Relaxed structures from a DFT study of Se on Si's site at the triple Shockley stacking fault (5,3) on (0001) in SiC (P63mc); 4H polytype

They can include metastable forms, forms that only their symmetry keeps from distorting, and reference structures, such as a clean host or a free molecule. Many lattices were held, and may come from another functional. Learned potentials proposed many of the starting structures, and made any amorphous part.

A periodic cell with the fault and a point defect at one site (144 C, 1 Se and 143 Si atoms), relaxed in r2SCAN:
288
Lattice="9.2277 -5.3276 0 0 10.6552 0 -1.538 -0.8879 30.1988" pbc="T T T"
Si 4.614 -2.663 0.012
Si 7.69 -2.663 0.013
Si 0.001 0.001 0.012
Si 3.076 0 0.012
Si 6.152 0 0.012
Si 1.538 2.664 0.012
Si 4.615 2.664 0.012
Si 7.691 2.664 0.012
Si 0.001 5.328 0.012
Si 3.076 5.328 0.012
Si 6.152 5.328 0.012
Si 1.539 7.992 0.013
C 4.615 -2.663 1.903
C 7.691 -2.663 1.904
C 0.001 0.001 1.903
C 3.077 0.001 1.903
C 6.153 0.001 1.903
C 1.539 2.665 1.903
C 4.615 2.665 1.903
C 7.691 2.665 1.903
C 0.001 5.329 1.904
C 3.077 5.329 1.903
C 6.153 5.329 1.903
C 1.539 7.993 1.904
Si 6.153 -3.551 2.528
Si 1.539 -0.887 2.528
Si 4.615 -0.887 2.527
Si 7.69 -0.887 2.528
Si 0.001 1.777 2.528
Si 3.077 1.777 2.527
Si 6.153 1.777 2.527
Si 1.539 4.441 2.528
Si 4.615 4.441 2.527
Si 7.691 4.441 2.527
Si 0.001 7.105 2.528
Si 3.077 7.104 2.528
C 6.152 -3.551 4.413
C 1.538 -0.887 4.412
C 4.614 -0.887 4.412
C 7.69 -0.887 4.413
C 0 1.777 4.413
C 3.076 1.777 4.412
C 6.152 1.777 4.412
C 1.538 4.441 4.412
C 4.614 4.441 4.412
C 7.69 4.441 4.412
C 0 7.105 4.412
C 3.076 7.104 4.412
Si 7.69 -4.439 5.043
Si 3.076 -1.775 5.043
Si 6.152 -1.775 5.043
Si 1.538 0.889 5.043
Si 4.614 0.889 5.043
Si 7.69 0.889 5.043
Si 0 3.553 5.043
Si 3.076 3.553 5.043
Si 6.152 3.553 5.043
Si 1.538 6.217 5.043
Si 4.614 6.216 5.043
Si 0 8.88 5.043
C 7.689 -4.439 6.934
C 3.075 -1.775 6.934
C 6.151 -1.775 6.935
C 1.537 0.889 6.934
C 4.613 0.889 6.934
C 7.689 0.889 6.934
C -0.001 3.552 6.935
C 3.075 3.552 6.935
C 6.151 3.552 6.934
C 1.537 6.216 6.934
C 4.613 6.216 6.934
C 0 8.88 6.934
Si 6.151 -3.551 7.559
Si 1.537 -0.887 7.559
Si 4.613 -0.887 7.559
Si 7.689 -0.887 7.559
Si -0.001 1.776 7.559
Si 3.075 1.776 7.559
Si 6.151 1.776 7.559
Si 1.537 4.44 7.559
Si 4.613 4.44 7.559
Si 7.689 4.44 7.559
Si -0.001 7.104 7.559
Si 3.075 7.104 7.559
C 6.151 -3.552 9.444
C 1.537 -0.888 9.444
C 4.613 -0.888 9.444
C 7.689 -0.888 9.445
C -0.001 1.776 9.444
C 3.075 1.776 9.444
C 6.151 1.776 9.444
C 1.537 4.44 9.444
C 4.613 4.44 9.444
C 7.689 4.44 9.444
C -0.001 7.104 9.444
C 3.075 7.103 9.444
Si 4.613 -2.663 10.07
Si 7.689 -2.664 10.071
Si -0.001 0 10.071
Si 3.075 0 10.071
Si 6.151 0 10.071
Si 1.537 2.664 10.071
Si 4.613 2.664 10.071
Si 7.689 2.664 10.07
Si -0.001 5.328 10.071
Si 3.075 5.328 10.071
Si 6.151 5.328 10.07
Si 1.537 7.992 10.07
C 4.613 -2.663 11.955
C 7.689 -2.664 11.957
C -0.001 0 11.958
C 3.075 0 11.957
C 6.151 0 11.958
C 1.537 2.664 11.957
C 4.613 2.664 11.957
C 7.688 2.663 11.956
C 0 5.327 11.957
C 3.075 5.327 11.958
C 6.151 5.328 11.956
C 1.537 7.992 11.956
Si 7.688 -4.44 12.583
Si 3.075 -1.776 12.582
Si 6.152 -1.776 12.583
Si 1.537 0.889 12.584
Si 4.612 0.888 12.585
Si 7.689 0.887 12.583
Si -0.001 3.552 12.584
Si 3.075 3.551 12.584
Si 6.151 3.552 12.582
Si 1.537 6.216 12.583
Si 4.613 6.217 12.581
Si -0.002 8.879 12.581
C 7.688 -4.44 14.469
C 3.075 -1.776 14.468
C 6.153 -1.776 14.469
C 1.537 0.888 14.472
C 4.612 0.889 14.474
C 7.691 0.887 14.469
C 0.001 3.551 14.47
C 3.075 3.552 14.472
C 6.151 3.552 14.468
C 1.538 6.217 14.469
C 4.613 6.22 14.466
C -0.004 8.877 14.466
Si 6.152 -3.552 15.096
Si 1.532 -0.891 15.087
Si 4.616 -0.891 15.092
Si 7.692 -0.89 15.097
Si -0.002 1.776 15.098
Si 3.072 1.778 15.102
Si 6.155 1.775 15.092
Si 1.537 4.441 15.098
Si 4.614 4.446 15.087
Si 7.688 4.44 15.096
Si 0 7.103 15.096
Si 3.075 7.104 15.096
C 6.152 -3.551 16.983
C 1.529 -0.893 16.969
C 4.615 -0.892 16.979
C 7.693 -0.89 16.982
C -0.003 1.773 16.977
C 3.07 1.778 17
C 6.155 1.776 16.979
C 1.539 4.443 16.977
C 4.614 4.45 16.969
C 7.689 4.439 16.985
C -0.001 7.102 16.983
C 3.076 7.104 16.984
Si 4.615 -2.669 17.619
Si 7.692 -2.666 17.62
Si -0.003 0.004 17.613
Si 3.066 -0.01 17.57
Si 6.156 -0.003 17.611
Si 1.519 2.674 17.647
Si 4.616 2.676 17.57
Si 7.695 2.664 17.619
Si 0.003 5.326 17.62
Si 3.071 5.327 17.613
Si 6.152 5.33 17.612
Si 1.536 7.989 17.611
C 4.619 -2.684 19.512
C 7.674 -2.669 19.514
C 3.06 -0.142 19.453
C -0.008 0.005 19.508
C 6.16 -0.006 19.5
C 1.45 2.714 19.479
C 4.728 2.747 19.453
C 7.709 2.668 19.512
C -0.004 5.343 19.514
C 3.067 5.331 19.508
C 6.155 5.327 19.509
C 1.539 7.989 19.509
Si 6.154 -3.556 20.138
Si 1.493 -0.906 20.141
Si 7.697 -0.893 20.132
Si 0.011 1.792 20.127
Si 1.529 4.421 20.126
Si 7.688 4.44 20.137
Si 4.606 4.486 20.141
Si 0.003 7.103 20.138
Si 3.074 7.104 20.137
Si 4.648 -0.916 20.153
Si 6.192 1.759 20.153
Se 3.508 1.525 20.336
C 6.147 -3.556 22.028
C 1.535 -0.882 22.027
C 4.612 -0.905 22.039
C 7.686 -0.887 22.026
C -0.013 1.778 22.025
C 6.165 1.784 22.04
C 1.528 4.448 22.024
C 4.606 4.438 22.026
C 7.686 4.442 22.026
C 0.001 7.108 22.028
C 3.071 7.104 22.025
C 3.048 1.791 22.204
Si 7.683 -4.439 22.652
Si 3.075 -1.781 22.659
Si 6.154 -1.784 22.661
Si 1.485 0.881 22.683
Si 4.645 0.869 22.671
Si 7.697 0.889 22.661
Si -0.002 3.552 22.653
Si 3.054 3.6 22.682
Si 6.155 3.554 22.659
Si 1.533 6.22 22.652
Si 4.61 6.222 22.657
Si -0.008 8.879 22.657
C 7.689 -4.441 24.543
C 3.074 -1.776 24.545
C 6.156 -1.778 24.547
C 7.693 0.885 24.547
C 0.001 3.551 24.543
C 6.151 3.553 24.545
C 1.539 6.216 24.543
C 4.613 6.217 24.543
C -0.002 8.879 24.544
C 1.533 0.883 24.559
C 4.627 0.88 24.561
C 3.077 3.558 24.559
Si 4.615 -2.662 25.175
Si 7.692 -2.666 25.177
Si -0.006 -0.004 25.184
Si 3.08 -0.002 25.179
Si 6.16 -0.005 25.186
Si 1.536 2.665 25.18
Si 4.618 2.661 25.179
Si 7.689 2.662 25.175
Si 0.003 5.327 25.177
Si 3.077 5.335 25.184
Si 6.151 5.329 25.176
Si 1.537 7.991 25.176
C 4.614 -2.663 27.068
C 7.691 -2.665 27.069
C -0.002 -0.001 27.073
C 3.077 0 27.071
C 6.156 -0.002 27.075
C 1.538 2.664 27.07
C 4.615 2.664 27.071
C 7.69 2.663 27.068
C 0.002 5.327 27.069
C 3.076 5.331 27.073
C 6.152 5.329 27.069
C 1.538 7.992 27.069
Si 7.689 -4.44 27.695
Si 3.076 -1.776 27.694
Si 6.154 -1.777 27.695
Si 1.538 0.887 27.694
Si 4.616 0.887 27.694
Si 7.692 0.888 27.695
Si 0.001 3.552 27.694
Si 3.077 3.552 27.694
Si 6.152 3.552 27.694
Si 1.538 6.217 27.695
Si 4.615 6.217 27.695
Si 0 8.878 27.695
C 7.69 -4.439 29.58
C 3.076 -1.776 29.579
C 6.153 -1.776 29.58
C 1.538 0.888 29.579
C 4.615 0.888 29.58
C 7.691 0.889 29.58
C 0 3.552 29.58
C 3.076 3.553 29.579
C 6.153 3.553 29.579
C 1.538 6.217 29.58
C 4.615 6.217 29.58
C 0 8.879 29.58

A periodic cell with the fault and a point defect at one site (144 C, 1 Se and 143 Si atoms), relaxed in r2SCAN:
288
Lattice="9.2277 -5.3276 0 0 10.6552 0 -1.538 -0.8879 30.1988" pbc="T T T"
Si 4.616 -2.663 0.015
Si 7.692 -2.664 0.016
Si 0.002 0 0.015
Si 3.078 0 0.014
Si 6.154 0 0.014
Si 1.54 2.664 0.014
Si 4.616 2.664 0.014
Si 7.692 2.664 0.014
Si 0.002 5.328 0.015
Si 3.078 5.328 0.014
Si 6.154 5.328 0.014
Si 1.54 7.992 0.015
C 4.617 -2.663 1.905
C 7.692 -2.663 1.906
C 0.003 0.001 1.906
C 3.079 0.001 1.905
C 6.154 0.001 1.905
C 1.541 2.665 1.905
C 4.616 2.665 1.905
C 7.692 2.664 1.905
C 0.003 5.328 1.905
C 3.079 5.328 1.905
C 6.154 5.328 1.905
C 1.541 7.992 1.906
Si 6.154 -3.551 2.531
Si 1.541 -0.887 2.531
Si 4.616 -0.887 2.53
Si 7.692 -0.887 2.531
Si 0.003 1.777 2.531
Si 3.078 1.777 2.53
Si 6.154 1.777 2.53
Si 1.541 4.44 2.53
Si 4.616 4.44 2.53
Si 7.692 4.44 2.53
Si 0.002 7.104 2.53
Si 3.079 7.104 2.531
C 6.154 -3.551 4.415
C 1.54 -0.887 4.415
C 4.616 -0.887 4.415
C 7.692 -0.887 4.415
C 0.002 1.777 4.415
C 3.078 1.777 4.415
C 6.154 1.777 4.415
C 1.54 4.44 4.415
C 4.616 4.44 4.415
C 7.692 4.44 4.415
C 0.002 7.104 4.415
C 3.078 7.104 4.415
Si 7.692 -4.439 5.047
Si 3.078 -1.775 5.047
Si 6.154 -1.775 5.047
Si 1.54 0.889 5.047
Si 4.616 0.889 5.047
Si 7.692 0.889 5.047
Si 0.002 3.553 5.047
Si 3.078 3.552 5.047
Si 6.154 3.552 5.047
Si 1.54 6.216 5.047
Si 4.616 6.216 5.047
Si 0.002 8.88 5.047
C 7.691 -4.439 6.938
C 3.077 -1.776 6.938
C 6.152 -1.775 6.938
C 1.539 0.888 6.938
C 4.614 0.888 6.938
C 7.69 0.888 6.938
C 0.001 3.552 6.938
C 3.077 3.552 6.938
C 6.153 3.552 6.938
C 1.539 6.216 6.938
C 4.615 6.216 6.938
C 0.001 8.88 6.938
Si 6.153 -3.551 7.563
Si 1.539 -0.887 7.563
Si 4.615 -0.887 7.563
Si 7.69 -0.887 7.563
Si 0.001 1.776 7.563
Si 3.077 1.776 7.563
Si 6.152 1.776 7.563
Si 1.539 4.44 7.563
Si 4.614 4.44 7.563
Si 7.691 4.44 7.563
Si 0.001 7.104 7.563
Si 3.077 7.103 7.563
C 6.152 -3.552 9.448
C 1.538 -0.888 9.448
C 4.614 -0.888 9.448
C 7.689 -0.888 9.448
C 0 1.776 9.448
C 3.076 1.776 9.449
C 6.151 1.776 9.448
C 1.538 4.44 9.448
C 4.614 4.439 9.448
C 7.69 4.44 9.448
C 0 7.104 9.448
C 3.076 7.103 9.448
Si 4.614 -2.664 10.075
Si 7.69 -2.664 10.074
Si 0.001 0 10.076
Si 3.076 0 10.076
Si 6.151 0.001 10.076
Si 1.538 2.664 10.076
Si 4.614 2.664 10.076
Si 7.689 2.664 10.075
Si 0 5.328 10.075
Si 3.076 5.327 10.076
Si 6.152 5.327 10.075
Si 1.538 7.992 10.074
C 4.614 -2.664 11.96
C 7.69 -2.665 11.959
C 0.001 0 11.962
C 3.076 0 11.962
C 6.15 0 11.963
C 1.538 2.664 11.962
C 4.613 2.663 11.963
C 7.688 2.663 11.96
C 0 5.328 11.96
C 3.075 5.326 11.963
C 6.151 5.327 11.96
C 1.537 7.992 11.959
Si 7.688 -4.441 12.586
Si 3.076 -1.777 12.587
Si 6.153 -1.777 12.586
Si 1.539 0.889 12.591
Si 4.611 0.889 12.592
Si 7.69 0.887 12.587
Si 3.075 3.549 12.592
Si -0.001 3.552 12.587
Si 6.151 3.551 12.588
Si 1.537 6.217 12.586
Si 4.613 6.216 12.587
Si -0.002 8.878 12.586
C 7.686 -4.443 14.47
C 3.075 -1.776 14.473
C 6.155 -1.779 14.47
C 1.538 0.888 14.479
C 4.611 0.888 14.481
C 7.69 0.885 14.473
C 3.075 3.549 14.481
C 0 3.551 14.473
C 6.15 3.55 14.476
C 1.537 6.219 14.47
C 4.612 6.216 14.473
C -0.004 8.877 14.47
Si 6.151 -3.554 15.099
Si 1.531 -0.892 15.095
Si 4.62 -0.892 15.095
Si 7.69 -0.89 15.101
Si -0.006 1.771 15.095
Si 3.073 1.774 15.115
Si 6.154 1.772 15.099
Si 1.537 4.447 15.094
Si 4.612 4.443 15.099
Si 7.688 4.438 15.101
Si -0.002 7.103 15.099
Si 3.074 7.104 15.101
C 6.15 -3.555 16.985
C 1.525 -0.898 16.975
C 4.626 -0.899 16.973
C 7.691 -0.891 16.99
C -0.015 1.769 16.974
C 3.069 1.772 17.035
C 6.158 1.771 16.984
C 4.613 4.446 16.984
C 7.687 4.437 16.99
C 1.535 4.455 16.973
C -0.003 7.103 16.985
C 3.074 7.105 16.99
Si 4.615 -2.67 17.62
Si 7.684 -2.666 17.619
Si 0 -0.001 17.611
Si 3.076 -0.049 17.597
Si 6.151 -0.003 17.613
Si 1.496 2.688 17.596
Si 4.635 2.675 17.599
Si 7.691 2.664 17.62
Si -0.004 5.33 17.62
Si 3.073 5.328 17.613
Si 6.153 5.328 17.62
Si 1.534 7.987 17.619
C 3.088 -0.258 19.441
C 1.321 2.803 19.44
C 4.627 -2.703 19.516
C 7.654 -2.664 19.515
C 0.005 0.002 19.51
C 6.149 -0.003 19.512
C 7.707 2.67 19.516
C 4.766 2.751 19.477
C 3.072 5.325 19.512
C 6.167 5.338 19.516
C -0.027 5.357 19.516
C 1.521 7.96 19.515
Si 6.15 -3.561 20.145
Si 1.517 -0.935 20.136
Si 4.641 -0.943 20.138
Si 7.687 -0.889 20.136
Si -0.051 1.781 20.135
Se 3.076 1.775 20.127
Si 6.197 1.768 20.146
Si 7.692 4.44 20.138
Si 1.505 4.49 20.138
Si 4.63 4.482 20.146
Si -0.009 7.105 20.145
Si 3.074 7.101 20.136
C 6.154 -3.554 22.035
C 1.538 -0.89 22.027
C 4.62 -0.894 22.03
C 7.691 -0.889 22.029
C -0.001 1.776 22.027
C 6.16 1.774 22.032
C 1.536 4.447 22.03
C 4.617 4.446 22.032
C 7.691 4.44 22.029
C 0 7.105 22.035
C 3.076 7.104 22.029
C 3.09 1.783 22.161
Si 7.689 -4.441 22.66
Si 3.078 -1.778 22.656
Si 6.158 -1.781 22.661
Si 1.516 0.874 22.674
Si 4.646 0.87 22.679
Si 7.697 0.885 22.662
Si 0 3.554 22.656
Si 3.078 3.587 22.679
Si 6.156 3.553 22.658
Si 1.538 6.222 22.661
Si 4.616 6.222 22.662
Si -0.001 8.878 22.66
C 7.692 -4.441 24.547
C 3.078 -1.775 24.544
C 6.156 -1.777 24.548
C 7.693 0.886 24.548
C 0.002 3.552 24.544
C 6.153 3.552 24.545
C 1.54 6.218 24.548
C 4.615 6.218 24.548
C 0.001 8.88 24.547
C 1.536 0.886 24.553
C 4.623 0.883 24.557
C 3.077 3.561 24.557
Si 4.616 -2.662 25.179
Si 7.693 -2.665 25.179
Si -0.003 -0.002 25.184
Si 3.079 -0.002 25.18
Si 6.161 -0.004 25.187
Si 1.538 2.666 25.18
Si 4.618 2.665 25.18
Si 7.691 2.663 25.178
Si 0.004 5.328 25.179
Si 3.077 5.336 25.186
Si 6.153 5.328 25.178
Si 1.539 7.993 25.179
C 4.616 -2.663 27.071
C 7.693 -2.664 27.071
C 0.001 -0.001 27.074
C 3.078 0 27.071
C 6.156 -0.001 27.075
C 1.54 2.664 27.071
C 4.616 2.664 27.071
C 7.692 2.664 27.07
C 0.003 5.327 27.071
C 3.078 5.33 27.075
C 6.153 5.328 27.07
C 1.54 7.993 27.071
Si 7.691 -4.44 27.697
Si 3.078 -1.776 27.696
Si 6.155 -1.777 27.697
Si 1.54 0.888 27.696
Si 4.617 0.888 27.696
Si 7.693 0.888 27.697
Si 0.002 3.552 27.696
Si 3.078 3.553 27.696
Si 6.154 3.552 27.696
Si 1.54 6.217 27.697
Si 4.616 6.217 27.697
Si 0.002 8.879 27.697
C 7.692 -4.439 29.581
C 3.078 -1.776 29.581
C 6.154 -1.776 29.582
C 1.54 0.888 29.581
C 4.616 0.888 29.581
C 7.692 0.888 29.582
C 0.002 3.552 29.581
C 3.078 3.552 29.581
C 6.154 3.552 29.581
C 1.54 6.216 29.582
C 4.616 6.216 29.582
C 0.002 8.879 29.582

A periodic cell with the fault and a point defect at one site (144 C, 1 Se and 143 Si atoms), relaxed in r2SCAN:
288
Lattice="9.2277 -5.3276 0 0 10.6552 0 -1.538 -0.8879 30.1988" pbc="T T T"
Si 4.621 -2.669 0.013
Si 7.697 -2.67 0.015
Si 0.007 -0.005 0.014
Si 3.083 -0.005 0.013
Si 6.159 -0.006 0.014
Si 1.545 2.659 0.014
Si 4.621 2.659 0.013
Si 7.697 2.659 0.014
Si 0.007 5.322 0.014
Si 3.083 5.323 0.014
Si 6.159 5.322 0.013
Si 1.546 7.987 0.015
C 4.62 -2.667 1.904
C 7.696 -2.668 1.905
C 0.006 -0.003 1.904
C 3.082 -0.003 1.904
C 6.158 -0.003 1.904
C 1.544 2.661 1.904
C 4.62 2.661 1.904
C 7.696 2.661 1.904
C 0.006 5.324 1.905
C 3.082 5.324 1.904
C 6.158 5.324 1.904
C 1.544 7.988 1.905
Si 6.157 -3.555 2.53
Si 1.544 -0.891 2.53
Si 4.619 -0.891 2.529
Si 7.695 -0.891 2.529
Si 0.006 1.773 2.53
Si 3.082 1.773 2.529
Si 6.157 1.773 2.529
Si 1.544 4.437 2.529
Si 4.62 4.437 2.529
Si 7.695 4.437 2.529
Si 0.006 7.101 2.53
Si 3.082 7.1 2.53
C 6.156 -3.554 4.414
C 1.542 -0.89 4.414
C 4.618 -0.89 4.413
C 7.694 -0.89 4.414
C 0.004 1.774 4.414
C 3.08 1.774 4.413
C 6.156 1.774 4.413
C 1.542 4.438 4.413
C 4.618 4.437 4.413
C 7.694 4.437 4.413
C 0.004 7.101 4.414
C 3.08 7.101 4.414
Si 7.693 -4.442 5.046
Si 3.08 -1.778 5.046
Si 6.155 -1.778 5.046
Si 1.542 0.886 5.046
Si 4.617 0.886 5.046
Si 7.693 0.886 5.046
Si 0.004 3.55 5.045
Si 3.08 3.55 5.046
Si 6.156 3.55 5.046
Si 1.542 6.214 5.046
Si 4.618 6.213 5.046
Si 0.004 8.877 5.046
C 7.691 -4.441 6.936
C 3.077 -1.777 6.936
C 6.153 -1.778 6.936
C 1.539 0.887 6.936
C 4.615 0.886 6.936
C 7.691 0.887 6.936
C 3.077 3.55 6.936
C 6.153 3.55 6.936
C 0.001 3.55 6.936
C 1.539 6.214 6.936
C 4.615 6.214 6.936
C 0.001 8.878 6.936
Si 6.152 -3.553 7.561
Si 1.539 -0.889 7.561
Si 4.615 -0.889 7.562
Si 7.69 -0.889 7.561
Si 0.001 1.775 7.561
Si 3.077 1.774 7.562
Si 6.153 1.774 7.562
Si 1.538 4.438 7.561
Si 4.614 4.438 7.561
Si 7.691 4.438 7.562
Si 0.001 7.102 7.561
Si 3.077 7.102 7.562
C 6.15 -3.553 9.446
C 1.537 -0.887 9.445
C 4.612 -0.889 9.447
C 7.687 -0.888 9.446
C -0.002 1.776 9.446
C 3.074 1.775 9.447
C 6.15 1.775 9.447
C 1.536 4.439 9.446
C 4.611 4.438 9.445
C 7.688 4.439 9.447
C -0.002 7.104 9.446
C 3.074 7.103 9.447
Si 4.612 -2.664 10.075
Si 7.687 -2.664 10.072
Si -0.002 0 10.073
Si 3.074 0 10.074
Si 6.15 0 10.075
Si 1.536 2.664 10.073
Si 4.612 2.663 10.074
Si 7.688 2.664 10.075
Si -0.003 5.328 10.072
Si 3.074 5.327 10.074
Si 6.148 5.326 10.072
Si 1.536 7.993 10.072
C 4.61 -2.664 11.961
C 7.685 -2.663 11.956
C -0.004 0.002 11.959
C 3.073 0.001 11.96
C 6.147 0.001 11.962
C 1.534 2.665 11.959
C 4.61 2.664 11.96
C 7.686 2.665 11.961
C -0.005 5.33 11.957
C 3.071 5.328 11.959
C 6.145 5.326 11.956
C 1.534 7.996 11.956
Si 7.681 -4.44 12.58
Si 3.072 -1.774 12.587
Si 6.148 -1.776 12.587
Si 1.535 0.89 12.587
Si 4.608 0.89 12.591
Si 7.686 0.889 12.587
Si -0.005 3.553 12.583
Si 3.071 3.551 12.587
Si 6.147 3.552 12.587
Si 1.532 6.221 12.58
Si 4.608 6.215 12.587
Si -0.004 8.882 12.587
C 7.674 -4.441 14.46
C 3.071 -1.772 14.475
C 6.148 -1.774 14.474
C 1.533 0.891 14.474
C 4.605 0.892 14.481
C 7.685 0.889 14.474
C -0.006 3.554 14.466
C 3.07 3.554 14.474
C 6.145 3.552 14.475
C 1.53 6.229 14.46
C 4.605 6.216 14.474
C -0.006 8.885 14.474
Si 6.144 -3.551 15.099
Si 1.532 -0.884 15.099
Si 4.612 -0.886 15.099
Si 7.687 -0.888 15.102
Si -0.018 1.771 15.082
Si 3.065 1.781 15.11
Si 6.148 1.775 15.099
Si 4.606 4.441 15.099
Si 7.682 4.444 15.098
Si 1.532 4.457 15.082
Si -0.006 7.109 15.099
Si 3.067 7.106 15.098
C -0.034 1.762 16.946
C 1.532 4.474 16.946
C 6.139 -3.55 16.985
C 1.533 -0.886 16.99
C 4.612 -0.887 16.988
C 7.687 -0.887 16.991
C 3.05 1.79 17.023
C 6.149 1.775 16.988
C 4.609 4.441 16.99
C 7.68 4.442 16.988
C -0.009 7.112 16.985
C 3.067 7.109 16.988
Si 4.605 -2.666 17.618
Si 7.682 -2.664 17.623
Si -0.007 0.009 17.606
Si 3.072 -0.002 17.596
Si 6.151 -0.001 17.616
Si 1.449 2.714 17.59
Si 4.613 2.666 17.596
Si 7.686 2.671 17.618
Si -0.005 5.332 17.623
Si 3.063 5.327 17.606
Si 6.145 5.332 17.615
Si 1.529 7.994 17.615
C 1.156 2.883 19.341
C 4.595 -2.685 19.515
C 7.604 -2.669 19.518
C 3.115 -0.116 19.504
C -0.004 0.015 19.505
C 6.151 -0.001 19.515
C 4.732 2.685 19.504
C 7.697 2.688 19.515
C 3.059 5.322 19.505
C 6.142 5.327 19.513
C -0.04 5.402 19.518
C 1.532 7.998 19.513
Si 6.116 -3.562 20.143
Si 1.51 -0.898 20.144
Si 7.689 -0.889 20.13
Si -0.068 1.809 20.106
Si 1.474 4.48 20.107
Si 4.607 4.466 20.143
Si 7.685 4.451 20.136
Si -0.011 7.137 20.144
Si 3.062 7.1 20.136
Si 4.655 -0.932 20.154
Se 3.119 1.749 20.178
Si 6.209 1.76 20.154
C 6.153 -3.565 22.034
C 1.545 -0.891 22.028
C 4.632 -0.907 22.039
C 7.699 -0.896 22.027
C 0.01 1.773 22.013
C 6.175 1.766 22.039
C 1.544 4.43 22.014
C 4.619 4.432 22.028
C 7.696 4.437 22.027
C 0.01 7.105 22.034
C 3.08 7.097 22.027
C 3.138 1.739 22.164
Si 7.698 -4.444 22.653
Si 3.085 -1.786 22.657
Si 6.17 -1.793 22.663
Si 1.524 0.869 22.671
Si 4.676 0.85 22.7
Si 7.712 0.878 22.663
Si 0.01 3.544 22.65
Si 6.164 3.546 22.657
Si 3.083 3.571 22.672
Si 1.544 6.208 22.653
Si 4.618 6.212 22.66
Si 0.003 8.875 22.661
C 7.7 -4.447 24.542
C 3.085 -1.783 24.544
C 6.165 -1.786 24.549
C 1.547 0.882 24.55
C 7.704 0.879 24.549
C 0.01 3.544 24.542
C 6.161 3.545 24.544
C 1.548 6.208 24.542
C 4.621 6.208 24.546
C 0.009 8.875 24.546
C 4.642 0.87 24.572
C 3.085 3.545 24.55
Si 4.624 -2.671 25.178
Si 7.702 -2.673 25.178
Si 0.006 -0.008 25.181
Si 3.09 -0.01 25.181
Si 6.175 -0.015 25.194
Si 1.544 2.659 25.179
Si 4.628 2.654 25.181
Si 7.7 2.656 25.178
Si 0.013 5.319 25.178
Si 3.084 5.324 25.181
Si 6.162 5.322 25.176
Si 1.546 7.984 25.176
C 4.623 -2.67 27.069
C 7.7 -2.672 27.07
C 0.008 -0.007 27.071
C 3.085 -0.007 27.071
C 6.166 -0.01 27.08
C 1.547 2.657 27.07
C 4.623 2.657 27.071
C 7.698 2.656 27.069
C 0.011 5.32 27.07
C 3.085 5.321 27.071
C 6.161 5.321 27.068
C 1.546 7.984 27.068
Si 7.698 -4.447 27.695
Si 3.084 -1.783 27.695
Si 6.162 -1.785 27.699
Si 1.546 0.881 27.696
Si 4.624 0.88 27.696
Si 7.701 0.881 27.698
Si 0.009 3.545 27.696
Si 3.085 3.545 27.696
Si 6.161 3.546 27.695
Si 1.547 6.209 27.695
Si 4.623 6.209 27.695
Si 0.008 8.872 27.695
C 7.697 -4.446 29.58
C 3.083 -1.782 29.58
C 6.159 -1.783 29.582
C 1.545 0.883 29.58
C 4.621 0.882 29.58
C 7.698 0.883 29.582
C 0.007 3.546 29.58
C 3.083 3.546 29.58
C 6.159 3.546 29.58
C 1.545 6.21 29.58
C 4.621 6.21 29.58
C 0.007 8.874 29.58
